Relaxed structures: Fm-3m NaCl(100) on Fm-3m CaS(100)

5 cells of NaCl(100) on 5 of CaS(100), with [03-1] along [01-3]; the film is strained by +2.4% and +2.4% in the plane and −0.8% along its normal. The learned potential PET-MAD placed the film on the substrate, for up to three pairs of terminations. DFT then relaxed up to 6 Å on each side of the interface, with the rest of the substrate held and the rest of the film rigid, and the same atoms of each slab alone.

The interface (35 Ca, 35 Cl, 35 Na and 35 S atoms), relaxed in r2SCAN+rVV10:
140
Lattice="4.0193 8.0386 0 -8.0386 4.0193 0 0 0 50.4" pbc="T T F"
S -2.006 2.008 6.784
S -6.026 6.027 6.784
S -2.006 6.027 6.784
S 2.013 6.027 6.784
S -2.006 10.046 6.784
Ca -4.016 4.017 6.865
Ca 0.003 4.017 6.865
Ca -4.016 8.036 6.865
Ca 0.003 8.036 6.865
Ca -4.016 12.055 6.865
Ca -2.007 2.009 9.624
Ca -6.027 6.028 9.624
Ca -2.007 6.028 9.624
Ca 2.012 6.028 9.624
Ca -2.007 10.047 9.624
S 0 -0.001 9.659
S -4.019 4.019 9.659
S 0 4.019 9.659
S -4.019 8.038 9.659
S 0 8.038 9.659
Ca 0 0 12.481
S -2.01 2.01 12.481
Ca -4.019 4.019 12.481
Ca 0 4.019 12.481
S -6.029 6.029 12.481
S -2.01 6.029 12.481
S 2.01 6.029 12.481
Ca -4.019 8.039 12.481
Ca 0 8.039 12.481
S -2.01 10.048 12.481
S 0 0 15.323
Ca -2.01 2.01 15.323
S -4.019 4.019 15.323
S 0 4.019 15.323
Ca -6.029 6.029 15.323
Ca -2.01 6.029 15.323
Ca 2.01 6.029 15.323
S -4.019 8.039 15.323
S 0 8.039 15.323
Ca -2.01 10.048 15.323
Ca 0 0 18.166
S -2.01 2.01 18.166
Ca -4.019 4.019 18.166
Ca 0 4.019 18.166
S -6.029 6.029 18.166
S -2.01 6.029 18.166
S 2.01 6.029 18.166
Ca -4.019 8.039 18.166
Ca 0 8.039 18.166
S -2.01 10.048 18.166
Ca -2 2.021 21.012
S -4.032 4.017 20.998
S 0.001 4.019 20.989
Ca -6.036 6.043 21.011
Ca -2.002 6.014 21.013
Ca 1.991 6.024 21.012
S -4.011 8.045 20.991
S -0.004 8.049 20.996
Ca -2.006 10.048 21.002
S -4.016 12.048 20.991
Ca -4.03 12.025 23.748
S -1.975 2.012 23.83
Ca -4.059 4.036 23.781
Ca 0.001 4.015 23.848
S -2.014 5.993 23.83
S 1.971 6.039 23.841
S -6.025 6.066 23.838
Ca -3.989 8.033 23.751
Ca 0.012 8.075 23.777
S -2.011 10.043 23.895
Cl 0.08 3.907 26.868
Na -1.931 9.937 26.936
Cl -5.372 4.599 27.031
Na -0.48 1.169 27.127
Na -2.632 4.46 27.11
Na 0.646 6.63 27.087
Cl -2.442 7.225 27.109
Na -5.209 7.362 27.109
Cl 0.778 9.37 27.065
Cl -4.632 10.453 27.082
Cl -0.311 1.126 29.814
Na 0.089 3.901 29.842
Cl -2.683 4.293 29.815
Na -5.518 4.659 29.8
Cl 0.498 6.665 29.814
Na -2.329 7.154 29.822
Cl -5.182 7.503 29.814
Na 0.846 9.503 29.809
Cl -1.921 9.935 29.837
Na -4.696 10.334 29.816
Na -0.313 1.081 32.584
Cl 0.089 3.895 32.584
Na -2.724 4.297 32.584
Cl -5.538 4.699 32.584
Na 0.491 6.708 32.584
Cl -2.322 7.11 32.584
Na -5.136 7.512 32.584
Cl 0.893 9.522 32.584
Na -1.92 9.924 32.584
Cl -4.734 10.326 32.584
Cl -0.313 1.081 35.339
Na 0.089 3.895 35.339
Cl -2.724 4.297 35.339
Na -5.538 4.699 35.339
Cl 0.491 6.708 35.339
Na -2.322 7.11 35.339
Cl -5.136 7.512 35.339
Na 0.893 9.522 35.339
Cl -1.92 9.924 35.339
Na -4.734 10.326 35.339
Na -0.313 1.081 38.094
Cl 0.089 3.895 38.094
Na -2.724 4.297 38.094
Cl -5.538 4.699 38.094
Na 0.491 6.708 38.094
Cl -2.322 7.11 38.094
Na -5.136 7.512 38.094
Cl 0.893 9.522 38.094
Na -1.92 9.924 38.094
Cl -4.734 10.326 38.094
Cl -0.311 1.08 40.839
Cl -2.723 4.296 40.839
Cl 0.492 6.707 40.839
Cl -5.135 7.511 40.839
Cl -1.919 9.923 40.839
Na 0.103 3.902 40.869
Na -5.524 4.705 40.869
Na -2.308 7.117 40.869
Na 0.907 9.528 40.869
Na -4.72 10.332 40.869
Na -0.307 1.082 43.554
Na -2.719 4.298 43.554
Na 0.497 6.709 43.554
Na -5.13 7.513 43.554
Na -1.915 9.925 43.554
Cl 0.094 3.893 43.656
Cl -5.533 4.697 43.656
Cl -2.318 7.109 43.656
Cl 0.897 9.52 43.656
Cl -4.729 10.324 43.656

The strained slab of Fm-3m NaCl(100) alone (35 Cl and 35 Na atoms), relaxed in r2SCAN+rVV10:
70
Lattice="4.0193 8.0386 0 -8.0386 4.0193 0 0 0 30.24" pbc="T T F"
Cl 0.086 3.889 6.805
Cl -5.543 4.696 6.803
Cl -2.323 7.104 6.805
Cl 0.89 9.52 6.804
Cl -4.739 10.318 6.806
Na -0.322 1.079 6.907
Na -2.724 4.3 6.907
Na 0.497 6.704 6.908
Na -5.139 7.501 6.906
Na -1.923 9.922 6.909
Cl -0.319 1.072 9.618
Na 0.085 3.89 9.583
Cl -2.733 4.292 9.619
Na -5.542 4.695 9.584
Cl 0.484 6.706 9.619
Na -2.325 7.105 9.584
Cl -5.139 7.507 9.618
Na 0.891 9.518 9.584
Cl -1.927 9.918 9.614
Na -4.738 10.32 9.585
Na -0.322 1.078 12.365
Cl 0.08 3.891 12.365
Na -2.733 4.293 12.365
Cl -5.547 4.695 12.365
Na 0.482 6.705 12.365
Cl -2.331 7.107 12.365
Na -5.145 7.508 12.365
Cl 0.884 9.518 12.365
Na -1.929 9.92 12.365
Cl -4.743 10.322 12.365
Cl -0.322 1.078 15.12
Na 0.08 3.891 15.12
Cl -2.733 4.293 15.12
Na -5.547 4.695 15.12
Cl 0.482 6.705 15.12
Na -2.331 7.107 15.12
Cl -5.145 7.508 15.12
Na 0.884 9.518 15.12
Cl -1.929 9.92 15.12
Na -4.743 10.322 15.12
Na -0.322 1.078 17.875
Cl 0.08 3.891 17.875
Na -2.733 4.293 17.875
Cl -5.547 4.695 17.875
Na 0.482 6.705 17.875
Cl -2.331 7.107 17.875
Na -5.145 7.508 17.875
Cl 0.884 9.518 17.875
Na -1.929 9.92 17.875
Cl -4.743 10.322 17.875
Cl -0.32 1.076 20.62
Cl -2.732 4.292 20.62
Cl 0.483 6.703 20.62
Cl -5.144 7.507 20.62
Cl -1.928 9.919 20.62
Na 0.094 3.898 20.65
Na -5.533 4.702 20.65
Na -2.317 7.113 20.65
Na 0.898 9.525 20.65
Na -4.729 10.329 20.65
Na -0.316 1.079 23.336
Na -2.728 4.294 23.336
Na 0.488 6.706 23.336
Na -5.139 7.509 23.336
Na -1.924 9.921 23.336
Cl 0.085 3.889 23.437
Cl -5.542 4.693 23.437
Cl -2.327 7.105 23.437
Cl 0.888 9.517 23.437
Cl -4.739 10.32 23.437
